Relaxed structures: Rh3Hf on amorphous HfO2

The learned potential PET-MAD made the oxide and the electrode by melting and quenching. DFT then relaxed the atoms toward forces of 0.1 eV/Å.

A periodic stack of oxide and electrode (Hf61O84Rh57), relaxed in r2SCAN:
202
Lattice="10.5 0 0 0 10.5 0 0 0 26.3213" pbc="T T T"
O 8.867 2.914 0.12
Hf 4.015 5.654 0.245
Hf 5.476 10.488 0.313
O 7.029 9.083 0.894
O 1.205 2.112 0.978
Hf 6.977 6.929 1.111
O 0.276 7.612 1.239
O 0.45 4.556 1.538
O 9.038 0.629 1.628
O 3.38 4.204 1.625
O 5.491 5.717 1.686
O 3.096 6.86 1.747
O 4.553 9.373 1.689
O 1.871 9.992 1.786
O 6.022 1.036 2.026
Hf 10.376 9.484 2.086
O 8.65 6.449 2.33
Hf 1.849 3.294 2.529
Hf 0.227 6.146 2.738
Hf 3.171 8.67 2.911
Hf 6.79 9.617 2.937
O 6.553 7.634 3.006
Hf 4.039 5.454 3.247
Hf 9.037 1.837 3.329
O 8.799 8.904 3.277
Hf 4.874 1.73 3.527
O 2.873 1.798 3.512
O 5.319 3.691 3.52
O 1.109 7.882 3.604
O 2 5.055 3.677
O 10.457 0.251 3.757
O 0.27 2.914 3.79
O 8.017 3.401 4.124
O 4.109 7.315 4.147
O 5.081 10.209 4.089
O 7.728 0.61 4.152
Hf 8.129 7.125 4.303
O 9.674 5.641 4.439
O 2.405 9.752 4.704
Hf 1.354 1.098 5.09
O 7.163 8.893 5.198
Hf 6.339 3.979 5.316
O 4.198 4.926 5.327
O 6.592 6.04 5.27
O 5.621 1.881 5.451
Hf 9.714 3.848 5.504
Hf 9.034 10.075 5.471
O 9.738 1.721 5.582
O 9.695 8.103 5.58
Hf 1.26 8.316 5.619
Hf 5.841 10.285 5.983
O 2.129 2.673 6.056
Hf 4.712 6.859 6.138
O 2.519 6.817 6.288
O 0.535 10.147 6.384
Hf 2.511 4.596 6.543
O 4.601 8.831 6.522
O 8.054 3.911 6.642
O 0.505 4.795 6.679
O 7.682 0.212 6.921
Rh 5.296 2.586 7.504
Rh 0.093 6.219 8.251
Rh 4.769 5.196 8.356
Rh 7.218 6.231 8.426
Hf 7.471 3.372 8.51
Rh 5.135 8.443 8.52
Rh 0.013 0.253 8.748
Rh 4.13 0.515 8.718
Rh 3.217 3.046 8.801
Hf 7.292 10.183 8.806
Rh 2.683 6.696 8.883
Rh 8.906 8.234 8.89
Rh 1.211 4.393 9.656
Rh 0.747 8.259 9.702
Rh 9.57 2.613 9.918
Rh 3.016 9.156 10.042
Hf 9.095 5.616 10.181
Hf 1.696 1.381 10.269
Rh 6.92 7.845 10.435
Rh 6.385 4.76 10.485
Hf 4.981 2.227 10.564
Rh 7.449 1.306 10.738
Rh 3.649 4.578 10.838
Rh 4.498 7.022 10.752
Rh 5.383 10.024 10.812
Hf 9.589 10.358 11.091
Hf 1.675 6.397 11.429
Rh 9.404 7.78 11.638
Rh 0.206 3.848 11.918
Rh 1.296 9.337 12.034
Rh 3.287 0.69 12.268
Hf 8.058 3.411 12.335
Hf 6.59 6.404 12.523
Rh 7.207 9.362 12.573
Hf 4.038 8.706 12.741
Rh 0.667 1.406 12.815
Rh 5.909 1.172 12.893
Rh 2.797 3.233 12.875
Rh 5.416 3.882 12.857
Rh 8.57 0.936 13.319
Rh 9.255 5.733 13.286
Rh 3.632 5.966 13.27
Rh 1.345 7.419 13.9
Hf 9.373 8.648 14.232
Hf 1.112 4.643 14.285
Rh 1.956 10.182 14.412
Rh 6.178 7.985 14.492
Rh 9.477 3.08 14.598
Rh 4.174 1.349 14.879
Rh 6.747 2.568 14.897
Rh 1.67 2.154 15.244
Hf 4.244 3.997 15.213
Hf 7.491 5.18 15.24
Rh 3.614 8.236 15.235
Rh 10.085 0.571 15.369
Rh 7.445 10.285 15.452
Rh 10.159 6.387 15.883
Rh 2.504 6.061 15.953
Rh 5.182 6.386 16.337
Rh 0.79 8.662 16.25
Rh 7.912 7.637 16.519
Rh 5.445 9.12 16.841
Rh 8.468 2.246 16.891
Hf 2.938 10.392 16.883
Rh 0.544 3.921 16.973
Hf 5.89 1.262 17.121
Rh 3.365 2.593 17.255
Rh 6.008 3.966 17.314
Rh 8.573 4.945 17.417
Hf 9.153 9.829 17.509
Rh 0.755 1.395 17.637
Rh 3.297 7.709 17.926
Rh 3.654 5.136 18.131
Hf 1.007 6.253 18.144
Hf 6.357 6.819 18.651
Rh 1.285 9.32 18.654
O 5.8 1.282 19.196
O 8.562 10.302 19.464
Hf 4.584 2.924 19.581
O 0.477 5.301 19.928
O 6.309 8.625 19.888
Hf 1.458 3.314 20.123
O 3.208 4.456 20.189
O 7.841 6.5 20.235
O 5.328 6.418 20.399
Hf 6.736 10.497 20.392
O 3.061 1.909 20.539
Hf 10.302 10.451 20.507
O 0.088 1.93 20.76
O 1.78 9.844 20.868
O 5.607 3.831 21.147
Hf 9.488 5.876 21.152
O 10.086 8.341 21.282
Hf 6.625 7.514 21.617
O 7.506 1.42 21.661
O 8.934 4.024 21.659
Hf 4.228 5.423 21.72
O 5.234 0.258 21.856
Hf 3.283 0.364 21.931
Hf 1.554 8.081 21.982
O 2.49 6.32 22.111
O 1.246 3.577 22.209
O 7.373 9.355 22.233
Hf 7.154 3.288 22.254
O 9.997 0.212 22.541
O 3.268 8.936 22.728
O 0.108 6.188 22.817
O 8.227 6.926 22.787
Hf 10.188 2.279 22.892
O 5.171 6.962 22.933
O 3.67 4.289 23.286
Hf 9.248 8.823 23.268
Hf 6.744 0.508 23.567
O 2.865 1.328 23.554
O 5.763 2.391 23.706
Hf 1.658 5.031 23.651
O 0.781 8.614 23.704
O 7.332 4.596 23.789
O 8.302 2.156 23.874
O 10.148 3.992 24.14
Hf 8.993 5.808 24.428
Hf 4.178 8.115 24.434
O 8.297 10.077 24.526
Hf 3.9 2.74 24.606
O 5.396 9.783 24.633
O 0.287 1.595 24.94
O 2.778 6.577 24.971
O 9.356 7.699 25.013
O 2.226 3.759 25.27
Hf 7.078 3.474 25.438
O 0.431 5.749 25.444
Hf 0.895 7.77 25.65
O 2.63 9.102 25.564
O 6.879 1.294 25.769
O 5.137 3.98 25.799
Hf 9.027 0.884 25.899
O 5.289 7.133 25.87
O 3.816 1.215 26.149
Hf 0.306 3.587 26.089
O 7.823 5.437 26.09
Hf 1.902 0.402 26.251
O 0.04 9.862 26.292

A periodic stack of oxide and electrode (Hf61O84Rh57), relaxed in r2SCAN:
202
Lattice="10.5 0 0 0 10.5 0 0 0 25.8279" pbc="T T T"
Hf 2.689 0.201 0.019
Hf 7.66 6.801 0.07
Hf 7.713 0.096 0.186
O 0.716 0.842 0.216
Hf 5.311 3.046 0.34
O 6.522 8.991 0.289
O 7.256 1.999 0.544
O 9.149 8.28 0.476
O 4.338 1.295 0.652
O 3.604 9.075 1.046
O 0.847 5.823 1.14
Hf 2.227 7.461 1.125
O 4.168 4.387 1.213
O 9.077 0.078 1.704
O 6.584 6.791 1.794
O 9.724 3.002 1.918
Hf 5.269 8.397 1.878
O 2.282 0.853 2.121
Hf 0.303 1.234 2.219
O 3.767 6.826 2.243
O 5.714 2.696 2.419
O 9.089 6.548 2.529
O 1.167 8.497 2.463
O 5.975 10.277 2.461
Hf 7.691 2.579 2.566
Hf 9.663 8.581 2.555
Hf 10.165 4.842 2.74
Hf 4.253 1.123 2.808
Hf 3.732 4.884 3.013
O 7.914 4.431 3.207
O 1.627 4.947 3.533
O 3.321 2.884 3.579
Hf 7.165 6.312 3.685
O 0 10.32 3.73
O 5.729 8.027 3.894
O 8.149 8.573 3.922
O 8.097 1.32 4.036
O 3.574 9.851 3.96
O 0.352 2.29 4.167
O 5.279 5.319 4.26
Hf 6.74 10.134 4.442
O 5.356 1.122 4.604
O 0.041 7.736 4.589
Hf 1.64 9.287 4.599
O 2.553 7.33 4.699
O 10.006 4.897 4.817
Hf 2.045 2.92 5.143
Hf 9.699 0.975 5.433
Hf 1.125 6.04 5.371
Hf 4.35 7.915 5.371
O 2.077 0.908 5.523
O 7.874 6.516 5.576
O 2.764 4.824 5.856
O 8.172 10.162 5.928
Hf 9.07 8.271 5.989
O 5.558 9.484 6.026
Hf 4.061 0.499 6.062
O 3.978 2.631 6.158
O 0.131 9.703 6.155
O 2.975 9.159 6.295
O 6.817 3.972 6.425
Hf 4.834 4.484 6.45
Hf 8.714 4.843 6.509
O 9.113 2.665 6.589
O 4.975 6.559 6.672
O 10.172 6.572 6.819
Rh 1.511 4.306 7.654
Rh 1.701 1.305 7.754
Rh 4.42 2.064 8.22
Rh 5.607 9.887 8.159
Hf 6.939 2.907 8.277
Rh 2.778 8.589 8.291
Rh 0.155 9.634 8.323
Hf 10.069 2.494 8.404
Hf 5.248 7.166 8.626
Rh 8.052 0.252 8.788
Hf 0.024 6.855 8.812
Rh 7.996 7.886 8.858
Rh 5.033 4.582 9.206
Rh 8.277 4.958 9.209
Rh 2.49 6.085 9.588
Hf 3.416 0.03 9.702
Hf 2.625 3.281 9.82
Rh 0.222 4.515 10.057
Rh 0.808 0.995 10.275
Rh 5.863 1.234 10.252
Rh 1.337 8.533 10.544
Rh 6.336 9.095 10.525
Rh 8.377 2.3 10.603
Hf 9.227 9.469 10.656
Rh 6.609 6.423 10.787
Rh 3.932 7.881 10.764
Rh 9.339 6.724 11.357
Hf 6.165 3.609 11.544
Rh 4.098 5.361 11.658
Rh 3.823 2.34 11.921
Hf 1.418 6.116 12.095
Rh 7.292 0.288 12.201
Rh 4.584 10.246 12.17
Rh 1.217 2.961 12.25
Hf 9.32 4.27 12.341
Rh 9.811 0.917 12.447
Hf 1.892 0.331 12.526
Rh 7.822 8.35 12.896
Hf 5.391 7.63 13.034
Rh 0.055 8.659 12.97
Rh 2.701 8.381 13.084
Rh 7.036 5.468 13.333
Rh 7.82 2.397 13.404
Rh 5.289 1.758 13.894
Hf 3.725 4.397 14.014
Rh 0.959 4.54 14.414
Rh 2.54 2.064 14.521
Rh 6.473 9.998 14.492
Hf 9.152 6.824 14.597
Rh 9.044 9.906 14.729
Hf 10.326 1.935 14.778
Rh 1.273 7.074 14.772
Hf 3.907 10.08 14.859
Rh 8.845 4.171 15.009
Rh 6.27 3.686 15.071
Rh 1.242 9.813 15.051
Rh 3.88 7.299 15.262
Rh 6.547 7.455 15.575
Rh 7.775 1.488 16.053
Rh 2.54 5.344 16.37
Rh 5.068 5.447 16.505
Rh 3.899 3.112 16.552
Rh 10.059 8.336 16.603
Rh 5.335 0.941 16.662
Rh 1.267 3.053 16.733
Rh 10.426 5.56 16.697
Rh 10.275 0.517 16.93
Rh 2.67 0.629 16.861
Rh 7.714 5.461 16.889
Hf 2.111 8.249 16.993
Rh 4.764 8.948 17.09
Hf 7.528 9.539 17.104
Rh 9.208 3.212 17.399
Rh 6.392 3.251 17.533
Rh 8.599 7.364 18.33
Hf 5.941 6.541 18.637
O 9.589 1.709 18.777
O 7.289 10.138 19.079
Hf 3.803 1.595 19.261
O 2.029 2.392 19.36
O 5.691 2.439 19.404
Hf 8.779 4.852 19.436
Hf 7.722 1.594 19.627
O 4.824 7.76 19.885
O 5.143 5.217 20
O 7.536 6.479 20.093
O 0.776 10.449 20.22
O 4.077 10.409 20.195
O 2.254 5.57 20.328
Hf 0.417 1.927 20.38
O 7.618 3.601 20.448
O 10.396 4.143 20.39
Hf 5.789 9.561 20.354
O 10.015 7.15 20.741
Hf 3.808 6.42 21.079
Hf 5.644 3.626 21.169
O 6.552 0.777 21.267
O 9.014 1.346 21.25
Hf 0.451 8.953 21.342
O 3.974 2.437 21.366
Hf 0.682 5.63 21.515
O 2.079 7.714 21.701
Hf 8.103 7.166 21.993
O 6.404 8.546 22.04
O 1.073 2.228 22.317
O 4.191 4.75 22.302
O 9.169 8.942 22.332
O 9.143 5.432 22.476
Hf 7.74 1.214 22.847
O 6.605 5.651 22.82
O 6.64 2.936 22.918
Hf 2.889 3.051 22.956
O 4.25 7.241 23.016
O 1.663 4.792 23.082
O 0.977 9.646 23.188
O 9.039 2.632 23.705
Hf 8.005 4.35 23.745
O 0.406 7.059 23.718
Hf 2.435 8.08 23.732
Hf 5.704 8.748 24.007
O 6.607 0.098 24.146
Hf 4.925 5.489 24.103
O 7.965 7.754 24.1
Hf 0.343 1.718 24.234
O 2.491 1.476 24.263
O 3.83 9.485 24.291
Hf 9.919 8.749 24.355
O 9.145 0.214 24.498
O 4.18 3.579 24.521
Hf 0.724 5.356 24.967
O 0.719 3.426 25.101
O 2.665 6.462 25.082
O 5.646 7.043 25.167
O 6.544 4.628 25.287
O 9.077 5.417 25.256
O 1.426 8.797 25.492

A periodic stack of oxide and electrode (Hf61O84Rh57), relaxed in r2SCAN:
202
Lattice="10.5 0 0 0 10.5 0 0 0 25.0696" pbc="T T T"
Hf 3.008 7.55 0.094
O 1.046 0.918 0.226
O 6.202 1.072 0.232
Hf 1.057 4.863 0.349
Hf 7 9.769 0.55
O 8.412 8.241 0.742
O 9.704 5.986 0.762
O 7.066 5.965 0.868
O 7.95 2.879 1.027
O 10.332 3.531 1.291
Hf 10.383 7.976 1.33
O 2.844 9.162 1.401
O 4.853 3.243 1.463
O 1.611 6.653 1.482
O 4.331 6.754 1.498
Hf 10.163 1.447 1.622
O 3.67 1.002 1.693
Hf 8.607 4.638 1.873
O 5.658 9.021 1.923
O 2.503 4.305 2.025
O 10.189 9.876 2.032
Hf 6.324 1.951 2.111
O 7.755 0.299 2.198
Hf 6.136 7.081 2.39
O 1.267 1.794 2.728
Hf 3.21 2.602 2.902
Hf 3.035 6.094 2.991
Hf 3.866 9.836 3.07
O 7.264 5.567 3.334
O 7.325 3.113 3.516
O 10.053 7.722 3.481
O 5.276 1.072 3.606
O 9.709 4.95 3.627
O 9.559 1.373 3.696
O 7.579 8.139 3.666
O 2.661 8.158 3.672
Hf 8.872 9.754 3.652
O 4.896 6.443 4.013
O 2.811 0.583 4.25
O 4.378 3.745 4.242
O 1.667 5.895 4.401
Hf 8.583 6.56 4.601
Hf 0.94 1.196 4.716
O 1.941 3.175 4.734
O 4.994 9.238 4.806
Hf 6.236 4.558 4.916
O 0.188 9.779 4.852
Hf 1.192 7.924 5.026
O 7.669 0.303 5.083
Hf 8.349 2.324 5.164
Hf 0.366 4.578 5.316
Hf 5.649 0.549 5.635
O 8.265 4.442 5.686
O 10.26 2.625 5.833
O 6.831 6.599 5.75
O 6.422 2.595 5.854
O 10.206 6.519 5.886
Hf 5.005 7.613 5.963
Hf 3.362 3.579 6.119
O 2.933 7.505 6.25
O 4.825 5.012 6.447
O 4.119 1.747 6.499
O 1.881 4.908 6.797
Rh 8.62 10.281 7.273
Rh 1.758 1.212 7.727
Rh 0.659 9.179 7.679
Rh 3.427 9.229 7.724
Rh 7.065 1.938 7.875
Rh 8.09 4.542 7.948
Rh 7.135 7.239 7.861
Hf 2.122 6.661 8.022
Rh 6.181 9.801 8.001
Rh 9.945 6.554 8.075
Hf 5.556 5.099 8.375
Hf 4.309 1.416 8.537
Rh 2.133 3.762 8.615
Hf 9.912 1.478 8.704
Rh 4.669 7.412 9.058
Hf 9.131 8.693 9.316
Hf 2.046 9.909 9.816
Rh 7.697 0.533 10.037
Hf 7.261 3.277 10.144
Rh 8.214 6.05 10.116
Rh 4.306 3.401 10.154
Rh 4.66 9.951 10.169
Rh 3.067 5.712 10.334
Rh 0.841 7.586 10.264
Rh 6.751 8.34 10.311
Rh 1.838 2.036 10.416
Hf 0.223 4.792 10.372
Rh 5.773 5.54 10.963
Rh 10.317 10.436 11.049
Rh 9.631 2.435 11.246
Hf 4.056 7.924 11.821
Hf 3.801 1.153 12.161
Rh 8.409 9.305 12.242
Rh 5.671 3.335 12.428
Rh 2.823 3.751 12.389
Rh 8.278 4.503 12.368
Rh 1.58 6.253 12.419
Hf 9.532 6.993 12.445
Rh 1.73 9.11 12.478
Rh 5.894 9.779 12.545
Rh 6.748 7.219 12.646
Hf 7.602 1.463 12.659
Rh 1.063 1.349 12.863
Rh 0.288 3.925 13.068
Rh 4.389 5.764 13.261
Hf 10.326 9.986 14.273
Rh 5.277 1.025 14.407
Rh 3.04 7.785 14.417
Rh 7.294 3.178 14.639
Rh 9.37 5.343 14.602
Rh 0.579 7.368 14.638
Rh 2.816 10.494 14.583
Rh 2.174 5.138 14.699
Hf 6.73 5.734 14.736
Rh 7.532 10.426 14.697
Hf 4.477 3.455 14.79
Rh 8.382 8.008 14.81
Rh 2.022 2.515 14.857
Rh 5.657 8.396 14.884
Rh 9.679 1.975 15.088
Rh 4.357 6.222 16.065
Rh 0.407 4.011 16.346
Rh 1.095 9.075 16.499
Rh 4.032 1.482 16.646
Hf 3.705 8.844 16.744
Rh 9.046 10.161 16.675
Rh 8.409 4.593 16.843
Hf 7.105 1.778 16.87
Rh 1.695 6.387 16.918
Rh 2.997 4.057 16.985
Rh 5.776 4.203 16.969
Hf 9.576 7.052 16.986
Rh 6.846 7.204 16.962
Hf 1.279 1.319 17.081
Rh 6.096 9.848 17.104
Rh 9.434 2.262 17.816
O 1.032 10.192 18.446
O 6.747 2.852 18.773
O 3.481 8.409 18.808
O 6.324 6.609 18.857
O 9.703 7.924 18.854
O 1.251 2.322 18.959
O 1.984 6.317 19.031
Hf 1.063 4.388 19.115
Hf 4.224 6.063 19.134
O 6.283 0.423 19.194
Hf 4.658 2.742 19.194
O 3.238 4.179 19.265
Hf 7.587 4.848 19.335
Hf 1.209 8.184 19.341
Hf 7.674 8.093 19.609
Hf 4.704 9.815 19.669
O 3.555 1.04 19.801
O 9.686 4.801 19.824
O 9.357 1.554 19.949
O 5.529 4.712 20.131
Hf 0.713 0.831 20.225
Hf 7.433 1.588 20.479
O 8.121 6.494 20.692
O 5.872 8.41 20.659
O 8.218 9.694 20.727
O 1.602 9.536 20.813
O 7.63 3.603 21.124
O 3.891 6.613 21.12
O 5.3 2.281 21.158
O 1.232 4.676 21.2
O 0.62 7.294 21.22
O 1.729 1.944 21.643
Hf 9.889 5.708 21.733
O 4.385 9.97 21.735
Hf 3.662 1.284 21.961
Hf 6.099 4.548 22.138
O 10.311 0.081 22.378
O 7.362 1.079 22.424
Hf 2.55 5.573 22.421
Hf 4.875 8.08 22.459
O 4.044 4.197 22.57
Hf 0.958 8.76 22.696
Hf 8.429 9.801 22.7
O 2.779 7.609 23.027
O 8.378 5.321 23.102
O 5.968 6.417 23.094
O 9.39 7.998 23.079
O 2.208 10.485 23.208
Hf 0.785 1.76 23.475
O 0.706 5.649 23.495
O 9.572 2.652 23.65
O 6.856 8.756 23.668
O 6.128 3.514 23.884
O 3.964 1.687 23.954
Hf 7.692 2.161 24.142
Hf 7.804 6.842 24.201
O 1.946 3.284 24.353
O 4.306 8.989 24.376
O 8.574 0.297 24.607
Hf 4.107 3.596 24.613
O 3.101 5.504 24.577
O 1.048 8.448 24.769
Hf 3.04 0.097 25.059

A periodic stack of oxide and electrode (Hf61O84Rh57), relaxed in r2SCAN:
202
Lattice="10.5 0 0 0 10.5 0 0 0 25.8789" pbc="T T T"
O 9.26 8.828 0.091
Hf 6.062 4.693 0.167
O 4.774 0.672 0.331
Hf 3.405 2.265 0.289
Hf 3.854 7.299 0.512
O 1.536 1.678 0.701
Hf 7.712 7.541 0.686
O 7.358 0.178 1.06
O 5.777 8.105 1.144
O 9.247 3.207 1.162
O 9.665 6.703 1.27
O 2.096 6.581 1.428
O 0.945 9.659 1.425
O 4.636 5.67 1.586
Hf 7.561 2.201 1.749
O 7.329 5.677 1.676
O 3.491 8.927 1.734
Hf 9.444 9.91 1.923
Hf 5.352 10 1.949
O 3.385 3.331 1.99
O 5.898 3.436 2.015
Hf 9.466 4.96 2.234
O 0.816 4.066 2.546
O 8.128 8.47 2.522
Hf 2.694 5.168 2.664
O 3.688 0.717 2.809
O 8.977 1.076 2.908
Hf 2.158 9.907 3.073
O 6.275 1.126 3.21
Hf 6.075 5.325 3.308
O 8.018 3.915 3.379
Hf 4.666 2.388 3.604
O 10.267 9.336 3.737
O 5.469 9.269 3.854
O 1.21 1.043 3.961
O 4.133 5.946 4.048
O 9.573 6.016 3.989
Hf 1.161 2.994 4.275
O 1.629 5.394 4.442
O 6.717 6.888 4.431
Hf 8.618 7.846 4.383
O 3.157 3.423 4.527
O 5.891 3.89 4.73
O 2.683 8.677 4.652
Hf 9.536 0.59 4.857
O 9.814 2.683 4.944
Hf 4.645 7.849 5.063
O 8.063 9.598 5.165
Hf 6.204 0.1 5.304
O 4.761 1.462 5.42
Hf 7.881 3.455 5.368
O 7.735 1.482 5.701
Hf 0.062 5.662 5.837
O 10.068 7.612 5.942
Hf 3.204 4.98 5.958
O 1.285 3.842 6.286
O 8.819 4.845 6.346
O 0.242 10.345 6.331
Hf 1.383 8.559 6.375
O 5.237 9.195 6.391
O 4.467 6.487 6.574
O 1.915 6.508 6.664
Rh 3.815 1.744 7.379
Rh 3.54 9.609 7.692
Hf 1.489 3.132 8.204
Hf 10.308 0.107 8.289
Rh 7.63 0.616 8.461
Hf 3.601 6.87 8.461
Rh 9.35 2.598 8.622
Rh 3.966 4.101 8.661
Rh 8.922 8.43 8.68
Rh 6.531 3.304 8.947
Rh 6.066 5.879 8.973
Rh 1.348 8.61 8.953
Rh 1.347 5.43 9.316
Rh 2.214 0.717 9.358
Hf 5.199 1.077 9.36
Rh 6.062 8.742 9.351
Rh 9.181 4.773 10.009
Rh 3.704 9.205 10.286
Rh 10.211 7.255 10.625
Hf 8.173 9.837 10.64
Rh 7.617 7.131 10.743
Hf 0.001 2.003 10.777
Rh 2.369 3.222 10.906
Rh 7.611 1.917 10.996
Rh 2.255 7.236 10.958
Rh 4.88 6.789 11.095
Rh 0.722 9.801 11.247
Hf 6.828 4.638 11.253
Rh 4.881 2.856 11.354
Rh 5.672 10.272 11.63
Hf 0.605 4.89 11.794
Hf 3.008 0.697 12.031
Rh 9.546 0.634 12.73
Rh 9.108 3.357 12.73
Rh 2.997 5.557 12.672
Rh 9.011 8.51 12.725
Rh 8.792 5.93 12.772
Rh 3.612 8.352 12.855
Hf 6.227 7.566 13.142
Hf 1.04 7.71 13.294
Rh 5.374 4.948 13.412
Hf 6.294 2.189 13.453
Rh 3.374 3.015 13.651
Rh 7.373 10.205 13.846
Hf 0.815 2.358 14.006
Rh 4.724 10.408 14.021
Rh 1.863 10.158 14.256
Rh 0.538 5.187 14.446
Rh 7.635 4.424 14.723
Rh 8.682 1.707 14.928
Rh 9.862 9.673 15.021
Hf 8.754 7.13 15.111
Hf 3.301 5.717 15.244
Rh 3.657 8.519 15.501
Rh 6.23 8.836 15.588
Rh 5.989 6.259 15.713
Rh 5.083 3.558 15.808
Hf 3.43 1.183 15.944
Rh 1.149 7.696 15.883
Rh 6.093 0.927 15.977
Rh 1.95 3.523 16.204
Rh 9.84 3.587 16.234
Rh 0.629 1.153 16.312
Rh 7.404 2.998 16.86
Hf 8.324 10.495 16.965
Rh 8.336 5.532 17.114
Hf 0.648 5.607 17.423
Rh 9.575 8.063 17.375
Rh 2.183 9.607 17.358
Rh 3.154 7.048 17.597
Rh 7.06 7.815 17.666
Rh 4.794 9.12 17.773
Rh 5.128 2.226 18.044
Rh 2.408 1.926 18.202
Rh 3.427 4.411 18.197
Hf 6.026 4.88 18.273
O 8.974 1.19 18.477
O 0.998 9.75 19.137
O 0.387 5.787 19.485
Hf 0.281 1.019 19.598
Hf 0.45 7.916 19.699
O 7.339 3.896 19.75
Hf 7.477 1.769 19.907
O 4.383 8.734 19.942
O 5.702 5.951 20.049
O 5.448 1.783 20.115
Hf 3.812 6.8 20.1
O 2.833 4.863 20.278
O 6.772 10.214 20.293
O 3.063 1.22 20.587
Hf 3.911 3.11 20.656
O 8.997 0.576 20.763
O 9.413 8.254 20.797
O 0.035 2.832 20.87
Hf 4.797 10.372 20.918
O 1.989 7.611 21.03
Hf 0.72 4.715 21.127
Hf 7.086 5.093 21.339
O 0.76 0.515 21.595
Hf 7.935 9.235 21.597
O 9.262 5.126 21.835
O 5.283 3.937 21.905
O 7.626 2.278 21.975
O 7.207 7.106 22.122
Hf 9.656 1.627 22.428
O 2.629 3.203 22.372
O 4.163 6.772 22.454
O 3.276 9.717 22.499
Hf 2.363 1.15 22.584
O 5.857 9.304 22.554
O 4.673 1.353 22.695
O 1.598 5.579 22.712
Hf 2.505 7.829 23.022
O 8.851 10.278 23.138
O 7.079 4.602 23.326
Hf 6.221 2.716 23.443
Hf 5.889 7.325 23.624
Hf 3.145 4.782 23.821
O 0.688 1.434 23.904
O 9.468 3.183 23.872
Hf 8.991 5.239 23.874
O 9.854 7.009 24.006
Hf 4.804 10.341 24.169
O 6.579 0.881 24.261
O 1.337 8.754 24.535
O 2.923 0.691 24.609
O 4.214 8.424 24.61
O 4.647 3.393 24.819
O 2.433 6.519 24.817
O 6.938 8.662 24.825
O 4.867 5.917 24.853
Hf 8.087 10.307 24.988
O 2.144 3.646 25.125
O 7.417 6.121 25.11
Hf 1.084 0.025 25.427
Hf 0.15 2.955 25.537
O 10.402 4.989 25.465
O 7.087 3.052 25.628
Hf 0.462 7.03 25.592
O 9.699 0.816 25.861
